Relaxed structures: Cmmm Nb5B6(010) on I4/mmm CsAuCl3(001)

5 cells of Nb5B6(010) on 1 of CsAuCl3(001), with [201] along [100]; the film is strained by +4.0% and −0.7% in the plane and −0.5% along its normal. The learned potential PET-MAD placed the film on the substrate, for up to three pairs of terminations. DFT then relaxed up to 6 Å on each side of the interface, with the rest of the substrate held and the rest of the film rigid, and the same atoms of each slab alone.

The interface (10 Au, 60 B, 30 Cl, 10 Cs and 50 Nb atoms), relaxed in r2SCAN+rVV10:
160
Lattice="7.3266 0 0 0 7.3266 0 0 0 64" pbc="T T F"
Cl 0.003 0 7.302
Cs 3.674 7.321 7.518
Au 0.007 0 9.618
Au 3.667 3.661 9.748
Cl 2.008 2 9.763
Cl 5.33 2.002 9.762
Cl 2 5.318 9.758
Cl 5.327 5.323 9.767
Cl 0.006 7.321 11.941
Cs 0.003 3.657 12.409
Cs 3.666 7.323 12.469
Cl 3.663 3.663 12.814
Au 0 0 15.126
Cl 1.664 1.664 15.126
Cl 5.663 1.664 15.126
Au 3.663 3.663 15.126
Cl 1.664 5.663 15.126
Cl 5.663 5.663 15.126
Cl 3.663 3.663 17.439
Cs 3.663 0 17.821
Cs 0 3.663 17.821
Cl 0 0 18.204
Au 0 0 20.516
Cl 2 2 20.516
Cl 5.327 2 20.516
Au 3.663 3.663 20.516
Cl 2 5.327 20.516
Cl 5.327 5.327 20.516
Cl 0 0 22.828
Cs 3.663 0 23.21
Cs 0 3.663 23.21
Cl 3.663 3.663 23.593
Au 0 0 25.905
Cl 1.664 1.664 25.905
Cl 5.663 1.664 25.905
Au 3.663 3.663 25.905
Cl 1.664 5.663 25.905
Cl 5.663 5.663 25.905
Cl 3.663 3.663 28.217
Cs 7.309 3.738 28.294
Cs 3.835 7.238 28.267
Cl 0.582 7.106 29.254
Cl 6.003 2.247 31.139
Cs 2.234 1.849 31.423
Au 5.457 0.093 31.658
Cl 4.659 5.334 32.181
Cl 0.444 0.342 34.22
Cl 1.526 3.635 34.228
Cl 4.632 1.999 34.279
Au 4.678 5.684 34.668
Nb 1.009 1.952 36.197
Nb 3.923 0.615 36.306
Nb 5.378 3.324 36.3
Nb 2.321 4.87 36.272
Nb 7.001 6.396 36.277
B 4.665 5.625 37.038
B 6.164 1.225 37.091
B 3.154 2.721 37.1
B 0.209 4.158 37.07
B 1.789 7.103 37.067
B 1.709 3.432 38.046
B 6.114 4.908 38.016
B 3.212 6.351 38.016
B 0.287 0.505 38.05
B 4.658 1.971 38.087
Nb 2.468 1.229 38.795
Nb 6.853 2.701 38.791
Nb 3.937 4.178 38.767
Nb 0.998 5.631 38.793
Nb 5.386 7.08 38.759
Nb 0.272 0.498 40.625
Nb 4.661 1.967 40.615
Nb 1.725 3.435 40.626
Nb 6.124 4.9 40.618
Nb 3.2 6.36 40.618
B 2.463 1.233 41.33
B 6.859 2.699 41.33
B 3.928 4.164 41.33
B 0.998 5.629 41.33
B 5.394 7.094 41.33
B 3.93 0.501 42.297
B 0.999 1.967 42.297
B 5.395 3.432 42.297
B 2.465 4.897 42.297
B 6.861 6.363 42.297
Nb 6.128 1.235 43.191
Nb 3.198 2.7 43.191
Nb 0.267 4.165 43.191
Nb 4.663 5.631 43.191
Nb 1.732 7.096 43.191
B 3.93 0.501 44.087
B 1 1.966 44.087
B 5.396 3.431 44.087
B 2.465 4.897 44.087
B 6.861 6.362 44.087
B 2.464 1.233 45.053
B 6.86 2.698 45.053
B 3.93 4.164 45.053
B 0.999 5.629 45.053
B 5.395 7.094 45.053
Nb 0.266 0.5 45.779
Nb 4.662 1.965 45.779
Nb 1.732 3.43 45.779
Nb 6.128 4.896 45.779
Nb 3.197 6.361 45.779
Nb 2.465 1.232 47.597
Nb 6.861 2.697 47.597
Nb 3.93 4.162 47.597
Nb 1 5.628 47.597
Nb 5.396 7.093 47.597
B 0.266 0.5 48.323
B 4.662 1.965 48.323
B 1.731 3.431 48.323
B 6.127 4.896 48.323
B 3.196 6.361 48.323
B 6.128 1.233 49.382
B 3.197 2.698 49.382
B 0.267 4.164 49.382
B 4.662 5.629 49.382
B 1.732 7.094 49.382
Nb 3.929 0.5 50.107
Nb 0.998 1.965 50.107
Nb 5.394 3.431 50.107
Nb 2.464 4.896 50.107
Nb 6.859 6.361 50.107
Nb 6.128 1.232 51.925
Nb 3.197 2.698 51.925
Nb 0.267 4.163 51.925
Nb 4.662 5.628 51.925
Nb 1.732 7.094 51.925
B 3.929 0.5 52.648
B 0.999 1.965 52.648
B 5.395 3.43 52.648
B 2.464 4.895 52.648
B 6.86 6.361 52.648
B 2.466 1.231 53.606
B 6.861 2.697 53.606
B 3.931 4.162 53.606
B 1 5.627 53.606
B 5.396 7.093 53.606
Nb 0.266 0.5 54.502
Nb 4.662 1.965 54.502
Nb 1.732 3.431 54.502
Nb 6.128 4.896 54.502
Nb 3.197 6.361 54.502
B 2.465 1.23 55.386
B 6.861 2.696 55.386
B 3.931 4.161 55.386
B 1 5.626 55.386
B 5.396 7.092 55.386
B 3.928 0.497 56.341
B 0.997 1.963 56.341
B 5.393 3.428 56.341
B 2.463 4.893 56.341
B 6.859 6.359 56.341
Nb 6.127 1.231 57.021
Nb 3.196 2.697 57.021
Nb 0.266 4.162 57.021
Nb 4.662 5.627 57.021
Nb 1.731 7.093 57.021

The strained slab of Cmmm Nb5B6(010) alone (60 B and 50 Nb atoms), relaxed in r2SCAN+rVV10:
110
Lattice="7.3266 0 0 0 7.3266 0 0 0 34.56" pbc="T T F"
Nb 3.697 0.032 6.927
Nb 0.765 1.498 6.926
Nb 5.163 2.962 6.926
Nb 2.23 4.429 6.926
Nb 6.628 5.893 6.926
B 5.895 0.765 7.631
B 2.964 2.23 7.63
B 0.033 3.696 7.631
B 4.429 5.161 7.63
B 1.499 6.627 7.631
B 0.034 0.032 8.627
B 4.43 1.498 8.627
B 1.499 2.963 8.627
B 5.895 4.428 8.627
B 2.964 5.893 8.627
Nb 2.232 0.765 9.367
Nb 6.627 2.23 9.368
Nb 3.697 3.696 9.367
Nb 0.766 5.161 9.368
Nb 5.162 6.626 9.367
Nb 0.034 0.032 11.219
Nb 4.429 1.498 11.219
Nb 1.499 2.963 11.219
Nb 5.895 4.428 11.219
Nb 2.964 5.894 11.219
B 2.231 0.764 11.922
B 6.627 2.23 11.922
B 3.696 3.695 11.922
B 0.766 5.16 11.922
B 5.162 6.626 11.922
B 3.698 0.033 12.889
B 0.767 1.498 12.889
B 5.163 2.963 12.889
B 2.233 4.429 12.889
B 6.629 5.894 12.889
Nb 5.896 0.766 13.784
Nb 2.965 2.231 13.784
Nb 0.035 3.696 13.784
Nb 4.431 5.162 13.784
Nb 1.5 6.627 13.784
B 3.698 0.032 14.679
B 0.767 1.497 14.679
B 5.163 2.962 14.679
B 2.233 4.428 14.679
B 6.629 5.893 14.679
B 2.232 0.764 15.646
B 6.628 2.229 15.646
B 3.698 3.695 15.646
B 0.767 5.16 15.646
B 5.163 6.626 15.646
Nb 0.034 0.031 16.372
Nb 4.43 1.496 16.372
Nb 1.5 2.962 16.372
Nb 5.896 4.427 16.372
Nb 2.965 5.892 16.372
Nb 2.233 0.763 18.189
Nb 6.629 2.228 18.189
Nb 3.698 3.694 18.189
Nb 0.768 5.159 18.189
Nb 5.164 6.624 18.189
B 0.034 0.031 18.915
B 4.43 1.496 18.915
B 1.499 2.962 18.915
B 5.895 4.427 18.915
B 2.964 5.892 18.915
B 5.896 0.764 19.975
B 2.965 2.229 19.975
B 0.034 3.695 19.975
B 4.43 5.16 19.975
B 1.5 6.625 19.975
Nb 3.697 0.031 20.699
Nb 0.766 1.497 20.699
Nb 5.162 2.962 20.699
Nb 2.232 4.427 20.699
Nb 6.627 5.893 20.699
Nb 5.896 0.763 22.517
Nb 2.965 2.229 22.517
Nb 0.034 3.694 22.517
Nb 4.43 5.159 22.517
Nb 1.5 6.625 22.517
B 3.697 0.031 23.241
B 0.767 1.496 23.241
B 5.162 2.961 23.241
B 2.232 4.427 23.241
B 6.628 5.892 23.241
B 2.233 0.762 24.198
B 6.629 2.228 24.198
B 3.699 3.693 24.198
B 0.768 5.159 24.198
B 5.164 6.624 24.198
Nb 0.034 0.031 25.095
Nb 4.43 1.497 25.095
Nb 1.5 2.962 25.095
Nb 5.896 4.427 25.095
Nb 2.965 5.893 25.095
B 2.233 0.762 25.979
B 6.629 2.227 25.979
B 3.699 3.692 25.979
B 0.768 5.157 25.979
B 5.164 6.623 25.979
B 3.696 0.029 26.934
B 0.765 1.494 26.934
B 5.161 2.959 26.934
B 2.231 4.425 26.934
B 6.627 5.89 26.934
Nb 5.895 0.763 27.614
Nb 2.964 2.228 27.614
Nb 0.034 3.693 27.614
Nb 4.43 5.159 27.614
Nb 1.499 6.624 27.614

The strained slab of Cmmm Nb5B6(010) alone (60 B and 50 Nb atoms), relaxed in r2SCAN+rVV10:
110
Lattice="7.3266 0 0 0 7.3266 0 0 0 34.56" pbc="T T F"
Nb 3.671 0.028 6.944
Nb 6.601 1.493 6.944
Nb 2.205 2.959 6.944
Nb 5.136 4.424 6.944
Nb 0.74 5.889 6.944
B 1.473 0.761 7.619
B 4.403 2.226 7.619
B 0.007 3.691 7.619
B 2.938 5.157 7.619
B 5.869 6.622 7.619
B 5.136 0.761 8.533
B 0.74 2.226 8.533
B 3.671 3.691 8.533
B 6.601 5.157 8.533
B 2.205 6.622 8.533
Nb 0.007 0.028 9.476
Nb 2.938 1.494 9.476
Nb 5.869 2.959 9.476
Nb 1.472 4.424 9.476
Nb 4.403 5.889 9.476
B 5.136 0.761 10.361
B 0.74 2.226 10.361
B 3.671 3.691 10.361
B 6.601 5.157 10.361
B 2.205 6.622 10.361
B 1.472 0.761 11.328
B 4.403 2.226 11.328
B 0.007 3.691 11.328
B 2.938 5.157 11.328
B 5.869 6.622 11.328
Nb 3.671 0.028 12.042
Nb 6.601 1.493 12.042
Nb 2.205 2.958 12.042
Nb 5.136 4.424 12.042
Nb 0.74 5.889 12.042
Nb 1.472 0.761 13.86
Nb 4.403 2.227 13.86
Nb 0.007 3.692 13.86
Nb 2.937 5.157 13.86
Nb 5.868 6.622 13.86
B 3.671 0.027 14.586
B 6.601 1.493 14.586
B 2.205 2.958 14.586
B 5.136 4.423 14.586
B 0.74 5.889 14.586
B 0.008 0.028 15.645
B 2.938 1.493 15.645
B 5.869 2.959 15.645
B 1.473 4.424 15.645
B 4.404 5.889 15.645
Nb 5.136 0.76 16.37
Nb 0.74 2.225 16.37
Nb 3.671 3.69 16.37
Nb 6.602 5.156 16.37
Nb 2.205 6.621 16.37
Nb 0.007 0.028 18.188
Nb 2.938 1.493 18.188
Nb 5.869 2.959 18.188
Nb 1.472 4.424 18.188
Nb 4.403 5.889 18.188
B 5.137 0.759 18.915
B 0.741 2.225 18.915
B 3.671 3.69 18.915
B 6.602 5.155 18.915
B 2.206 6.621 18.915
B 1.474 0.761 19.881
B 4.405 2.226 19.881
B 0.009 3.692 19.881
B 2.94 5.157 19.881
B 5.87 6.622 19.881
Nb 3.673 0.028 20.776
Nb 6.603 1.494 20.776
Nb 2.208 2.959 20.776
Nb 5.138 4.424 20.776
Nb 0.742 5.89 20.776
B 1.474 0.761 21.672
B 4.404 2.226 21.672
B 0.008 3.692 21.672
B 2.939 5.157 21.672
B 5.87 6.622 21.672
B 5.137 0.761 22.638
B 0.741 2.226 22.638
B 3.671 3.691 22.638
B 6.602 5.157 22.638
B 2.206 6.622 22.638
Nb 0.007 0.029 23.353
Nb 2.938 1.494 23.353
Nb 5.869 2.96 23.353
Nb 1.473 4.425 23.353
Nb 4.403 5.89 23.353
Nb 5.137 0.76 25.174
Nb 0.741 2.225 25.174
Nb 3.671 3.691 25.174
Nb 6.602 5.156 25.174
Nb 2.206 6.621 25.174
B 0.007 0.028 25.895
B 2.938 1.494 25.895
B 5.868 2.959 25.895
B 1.472 4.424 25.895
B 4.403 5.889 25.895
B 3.671 0.025 26.916
B 6.602 1.49 26.916
B 2.206 2.955 26.916
B 5.136 4.421 26.916
B 0.74 5.886 26.916
Nb 1.474 0.759 27.613
Nb 4.405 2.225 27.613
Nb 0.009 3.69 27.613
Nb 2.94 5.155 27.613
Nb 5.87 6.62 27.613
